Relaxed structures: P-3m1 TiS2(0001) on Fm-3m Rb2TeCl6(111)

13 cells of TiS2(0001) on 3 of Rb2TeCl6(111), with [7-5-20] along [1-21]; the film is strained by +1.0% and +1.0% in the plane and −0.6% along its normal. The learned potential PET-MAD placed the film on the substrate, for up to three pairs of terminations. DFT then relaxed up to 6 Å on each side of the interface, with the rest of the substrate held and the rest of the film rigid, and the same atoms of each slab alone.

The interface (72 Cl, 24 Rb, 104 S, 12 Te and 52 Ti atoms), relaxed in r2SCAN+rVV10:
264
Lattice="0 12.4236 0 -10.7592 -6.2118 0 0 0 57.6" pbc="T T F"
Cl -8.93 -5.148 7.032
Cl -7.168 -2.104 7.022
Cl -8.995 1.055 7.037
Cl -5.343 1.064 7.032
Cl -1.823 1.055 7.037
Cl -10.754 4.108 7.022
Cl -3.582 4.108 7.022
Cl -5.409 7.267 7.037
Cl -1.757 7.276 7.032
Rb -10.755 -2.07 7.302
Rb -7.168 4.142 7.302
Rb -3.582 10.353 7.302
Te -7.166 0.001 8.44
Te -10.752 6.212 8.44
Te -3.579 6.212 8.44
Cl -10.755 -4.157 9.972
Rb -7.172 -4.141 10.016
Cl -8.948 -1.028 9.971
Cl -5.387 -1.028 9.973
Cl -7.169 2.054 9.972
Rb -3.586 2.071 10.016
Cl -8.973 5.184 9.973
Cl -5.361 5.183 9.971
Cl -1.8 5.184 9.973
Cl -3.583 8.266 9.972
Rb 0 8.282 10.016
Cl -1.775 11.395 9.971
Cl -8.969 -3.104 12.913
Cl -5.376 -3.104 12.913
Rb -7.173 0 12.916
Cl -3.586 -0.004 12.913
Rb 0 0 12.916
Cl -8.963 3.108 12.913
Cl -5.383 3.108 12.913
Cl -1.79 3.108 12.913
Cl -7.173 6.208 12.913
Rb -3.586 6.212 12.916
Cl 0 6.208 12.913
Cl -1.796 9.319 12.913
Te -7.173 -4.141 14.38
Te -3.586 2.071 14.38
Te 0 8.282 14.38
Cl -8.969 -5.178 15.847
Cl -7.173 -2.067 15.847
Rb -3.586 -2.071 15.844
Cl -8.963 1.033 15.847
Cl -5.383 1.033 15.847
Cl -1.79 1.033 15.847
Rb -7.173 4.141 15.844
Cl -3.586 4.145 15.847
Rb 0 4.141 15.844
Cl -5.376 7.245 15.847
Cl -1.796 7.245 15.847
Cl 0 10.357 15.847
Rb -7.173 -4.141 18.772
Cl -8.963 -1.034 18.77
Cl -5.383 -1.034 18.77
Cl -1.79 -1.034 18.77
Cl -7.173 2.067 18.77
Rb -3.586 2.071 18.772
Cl 0 2.067 18.77
Cl -8.969 5.178 18.77
Cl -5.376 5.178 18.77
Cl -1.796 5.178 18.77
Cl -3.586 8.279 18.77
Rb 0 8.282 18.772
Te -3.586 -2.071 20.236
Te -7.173 4.141 20.236
Te 0 4.141 20.236
Cl -8.963 -3.108 21.703
Cl -5.383 -3.108 21.703
Rb -7.173 0 21.701
Cl -3.586 0.004 21.703
Rb 0 0 21.701
Cl -8.969 3.104 21.703
Cl -5.376 3.104 21.703
Cl -1.796 3.104 21.703
Cl -7.173 6.215 21.703
Rb -3.586 6.212 21.701
Cl 0 6.215 21.703
Cl -1.79 9.316 21.703
Cl -7.232 -2.046 24.582
Cl -5.385 1.003 24.57
Cl -1.803 0.965 24.641
Cl -8.94 1.075 24.601
Rb -0.043 4.146 24.63
Rb -7.148 4.167 24.622
Rb -3.572 10.305 24.609
Cl -9.002 -5.174 24.651
Cl -10.709 4.138 24.662
Cl -3.598 4.119 24.666
Cl -5.376 7.248 24.652
Cl -1.787 7.231 24.689
Te -7.17 0.015 26.072
Te -3.603 6.197 26.178
Te -0.005 12.401 26.161
Rb -7.233 -4.101 27.334
Cl -5.33 -1.113 27.438
Rb -3.571 2.018 27.373
Rb -10.725 2.072 27.431
Cl -9.04 -0.99 27.496
Cl -7.086 2.139 27.484
Cl -0.077 2.113 27.56
Cl -1.811 5.144 27.618
Cl -8.922 5.2 27.609
Cl -5.439 5.178 27.585
Cl -3.611 8.277 27.599
Cl -1.806 11.271 27.555
S -9.627 -5.099 30.734
S -2.192 0.167 30.741
S -7.986 1.58 30.748
S -4.671 2.544 30.73
S -1.353 3.498 30.739
S -10.465 3.976 30.724
S -7.152 4.933 30.728
S -3.834 5.898 30.733
S -0.524 6.847 30.732
S -6.317 8.287 30.734
S -8.8 -1.763 30.762
S -5.498 -0.795 30.769
S -3.009 9.253 30.75
Ti -10.176 -3.19 32.134
Ti -3.571 -1.271 32.144
Ti -9.36 0.155 32.144
Ti -6.049 1.108 32.141
Ti -2.726 2.071 32.141
Ti -8.524 3.491 32.122
Ti -5.223 4.472 32.115
Ti -1.914 5.403 32.123
Ti -7.708 6.83 32.129
Ti -4.375 7.802 32.125
Ti -1.086 8.767 32.136
Ti -0.254 12.105 32.111
Ti -6.877 -2.231 32.154
S -8.25 -3.679 33.531
S -4.939 -2.718 33.531
S -10.744 -1.278 33.524
S -7.429 -0.318 33.535
S -4.114 0.646 33.533
S -0.801 1.584 33.521
S -9.911 2.073 33.526
S -6.595 3.032 33.516
S -3.292 3.984 33.517
S -9.084 5.408 33.512
S -5.768 6.371 33.514
S -2.454 7.323 33.518
S -1.621 10.678 33.522
S -9.637 -5.097 36.447
S -8.809 -1.752 36.447
S -5.499 -0.796 36.447
S -2.188 0.159 36.447
S -7.981 1.593 36.447
S -4.671 2.549 36.447
S -1.361 3.504 36.447
S -10.464 3.982 36.447
S -7.154 4.938 36.447
S -3.843 5.893 36.447
S -0.533 6.849 36.447
S -6.326 8.283 36.447
S -3.016 9.238 36.447
Ti -10.189 -3.186 37.84
Ti -6.878 -2.23 37.84
Ti -3.568 -1.275 37.84
Ti -9.361 0.159 37.84
Ti -6.051 1.115 37.84
Ti -2.74 2.07 37.84
Ti -8.533 3.504 37.84
Ti -5.223 4.459 37.84
Ti -1.912 5.415 37.84
Ti -7.706 6.849 37.84
Ti -4.395 7.804 37.84
Ti -1.085 8.76 37.84
Ti -0.257 12.105 37.84
S -8.257 -3.664 39.232
S -4.947 -2.708 39.232
S -10.74 -1.275 39.232
S -7.43 -0.319 39.232
S -4.119 0.637 39.232
S -0.809 1.592 39.232
S -9.913 2.07 39.232
S -6.602 3.026 39.232
S -3.292 3.981 39.232
S -9.085 5.415 39.232
S -5.774 6.371 39.232
S -2.464 7.326 39.232
S -1.636 10.671 39.232
S -9.637 -5.097 42.138
S -8.809 -1.752 42.138
S -5.499 -0.796 42.138
S -2.188 0.159 42.138
S -7.981 1.593 42.138
S -4.671 2.549 42.138
S -1.361 3.504 42.138
S -10.464 3.982 42.138
S -7.154 4.938 42.138
S -3.843 5.893 42.138
S -0.533 6.849 42.138
S -6.326 8.283 42.138
S -3.016 9.238 42.138
Ti -10.189 -3.186 43.53
Ti -6.878 -2.23 43.53
Ti -3.568 -1.275 43.53
Ti -9.361 0.159 43.53
Ti -6.051 1.115 43.53
Ti -2.74 2.07 43.53
Ti -8.533 3.504 43.53
Ti -5.223 4.459 43.53
Ti -1.912 5.415 43.53
Ti -7.706 6.849 43.53
Ti -4.395 7.804 43.53
Ti -1.085 8.76 43.53
Ti -0.257 12.105 43.53
S -8.257 -3.664 44.922
S -4.947 -2.708 44.922
S -10.74 -1.275 44.922
S -7.43 -0.319 44.922
S -4.119 0.637 44.922
S -0.809 1.592 44.922
S -9.913 2.07 44.922
S -6.602 3.026 44.922
S -3.292 3.981 44.922
S -9.085 5.415 44.922
S -5.774 6.371 44.922
S -2.464 7.326 44.922
S -1.636 10.671 44.922
S -9.639 -5.093 47.821
S -8.812 -1.748 47.821
S -5.501 -0.793 47.821
S -2.191 0.163 47.821
S -7.984 1.596 47.821
S -4.673 2.552 47.821
S -1.363 3.508 47.821
S -10.467 3.986 47.821
S -7.156 4.941 47.821
S -3.846 5.897 47.821
S -0.535 6.853 47.821
S -6.329 8.286 47.821
S -3.018 9.242 47.821
Ti -10.182 -3.183 49.211
Ti -6.871 -2.228 49.211
Ti -3.561 -1.272 49.211
Ti -9.354 0.161 49.211
Ti -6.043 1.117 49.211
Ti -2.733 2.073 49.211
Ti -8.526 3.506 49.211
Ti -5.216 4.462 49.211
Ti -1.905 5.418 49.211
Ti -7.699 6.851 49.211
Ti -4.388 7.807 49.211
Ti -1.078 8.762 49.211
Ti -0.25 12.107 49.211
S -8.259 -3.661 50.606
S -4.949 -2.705 50.606
S -10.742 -1.271 50.606
S -7.431 -0.316 50.606
S -4.121 0.64 50.606
S -0.81 1.596 50.606
S -9.914 2.073 50.606
S -6.604 3.029 50.606
S -3.293 3.985 50.606
S -9.087 5.418 50.606
S -5.776 6.374 50.606
S -2.466 7.33 50.606
S -1.638 10.675 50.606

The strained slab of P-3m1 TiS2(0001) alone (104 S and 52 Ti atoms), relaxed in r2SCAN+rVV10:
156
Lattice="0 12.4236 0 -10.7592 -6.2118 0 0 0 33.6" pbc="T T F"
S -9.639 -5.101 6.879
S -8.81 -1.757 6.88
S -5.5 -0.801 6.881
S -2.191 0.155 6.881
S -7.984 1.587 6.88
S -4.673 2.543 6.881
S -1.364 3.498 6.881
S -10.464 3.974 6.88
S -7.157 4.933 6.881
S -3.845 5.888 6.88
S -0.534 6.843 6.881
S -6.327 8.276 6.881
S -3.017 9.232 6.88
Ti -10.184 -3.197 8.272
Ti -6.872 -2.241 8.273
Ti -3.564 -1.287 8.277
Ti -9.36 0.149 8.276
Ti -6.053 1.105 8.276
Ti -2.739 2.058 8.282
Ti -8.535 3.494 8.277
Ti -5.223 4.445 8.271
Ti -1.907 5.402 8.276
Ti -7.698 6.837 8.28
Ti -4.39 7.79 8.274
Ti -1.084 8.751 8.276
Ti -0.254 12.098 8.27
S -8.259 -3.666 9.665
S -4.948 -2.712 9.665
S -10.74 -1.28 9.666
S -7.433 -0.322 9.664
S -4.122 0.633 9.666
S -0.809 1.587 9.665
S -9.914 2.065 9.666
S -6.605 3.022 9.665
S -3.294 3.978 9.665
S -9.088 5.41 9.665
S -5.775 6.368 9.665
S -2.466 7.322 9.665
S -1.637 10.666 9.665
S -9.634 -5.099 12.562
S -8.806 -1.755 12.562
S -5.495 -0.799 12.562
S -2.185 0.157 12.562
S -7.978 1.59 12.562
S -4.668 2.546 12.562
S -1.357 3.501 12.562
S -10.461 3.979 12.562
S -7.151 4.935 12.562
S -3.84 5.891 12.562
S -0.53 6.846 12.562
S -6.323 8.28 12.562
S -3.013 9.235 12.562
Ti -10.185 -3.189 13.955
Ti -6.875 -2.233 13.955
Ti -3.564 -1.277 13.955
Ti -9.358 0.156 13.955
Ti -6.047 1.112 13.955
Ti -2.737 2.067 13.955
Ti -8.53 3.501 13.955
Ti -5.22 4.457 13.955
Ti -1.909 5.412 13.955
Ti -7.703 6.846 13.955
Ti -4.392 7.801 13.955
Ti -1.082 8.757 13.955
Ti -0.254 12.102 13.955
S -8.254 -3.667 15.347
S -4.944 -2.711 15.347
S -10.737 -1.278 15.347
S -7.426 -0.322 15.347
S -4.116 0.634 15.347
S -0.805 1.589 15.347
S -9.909 2.067 15.347
S -6.599 3.023 15.347
S -3.288 3.979 15.347
S -9.082 5.412 15.347
S -5.771 6.368 15.347
S -2.461 7.324 15.347
S -1.633 10.668 15.347
S -9.634 -5.099 18.253
S -8.806 -1.755 18.253
S -5.495 -0.799 18.253
S -2.185 0.157 18.253
S -7.978 1.59 18.253
S -4.668 2.546 18.253
S -1.357 3.501 18.253
S -10.461 3.979 18.253
S -7.151 4.935 18.253
S -3.84 5.891 18.253
S -0.53 6.846 18.253
S -6.323 8.28 18.253
S -3.013 9.235 18.253
Ti -10.185 -3.189 19.645
Ti -6.875 -2.233 19.645
Ti -3.564 -1.277 19.645
Ti -9.358 0.156 19.645
Ti -6.047 1.112 19.645
Ti -2.737 2.067 19.645
Ti -8.53 3.501 19.645
Ti -5.22 4.457 19.645
Ti -1.909 5.412 19.645
Ti -7.703 6.846 19.645
Ti -4.392 7.801 19.645
Ti -1.082 8.757 19.645
Ti -0.254 12.102 19.645
S -8.254 -3.667 21.037
S -4.944 -2.711 21.037
S -10.737 -1.278 21.037
S -7.426 -0.322 21.037
S -4.116 0.634 21.037
S -0.805 1.589 21.037
S -9.909 2.067 21.037
S -6.599 3.023 21.037
S -3.288 3.979 21.037
S -9.082 5.412 21.037
S -5.771 6.368 21.037
S -2.461 7.324 21.037
S -1.633 10.668 21.037
S -9.636 -5.096 23.936
S -8.808 -1.751 23.936
S -5.498 -0.795 23.936
S -2.187 0.16 23.936
S -7.981 1.594 23.936
S -4.67 2.549 23.936
S -1.36 3.505 23.936
S -10.464 3.983 23.936
S -7.153 4.939 23.936
S -3.843 5.894 23.936
S -0.532 6.85 23.936
S -6.325 8.283 23.936
S -3.015 9.239 23.936
Ti -10.178 -3.186 25.326
Ti -6.868 -2.23 25.326
Ti -3.557 -1.275 25.326
Ti -9.351 0.159 25.326
Ti -6.04 1.114 25.326
Ti -2.73 2.07 25.326
Ti -8.523 3.503 25.326
Ti -5.213 4.459 25.326
Ti -1.902 5.415 25.326
Ti -7.696 6.848 25.326
Ti -4.385 7.804 25.326
Ti -1.075 8.76 25.326
Ti -0.247 12.104 25.326
S -8.256 -3.663 26.721
S -4.945 -2.708 26.721
S -10.739 -1.274 26.721
S -7.428 -0.319 26.721
S -4.118 0.637 26.721
S -0.807 1.593 26.721
S -9.911 2.071 26.721
S -6.601 3.026 26.721
S -3.29 3.982 26.721
S -9.084 5.415 26.721
S -5.773 6.371 26.721
S -2.462 7.327 26.721
S -1.635 10.672 26.721
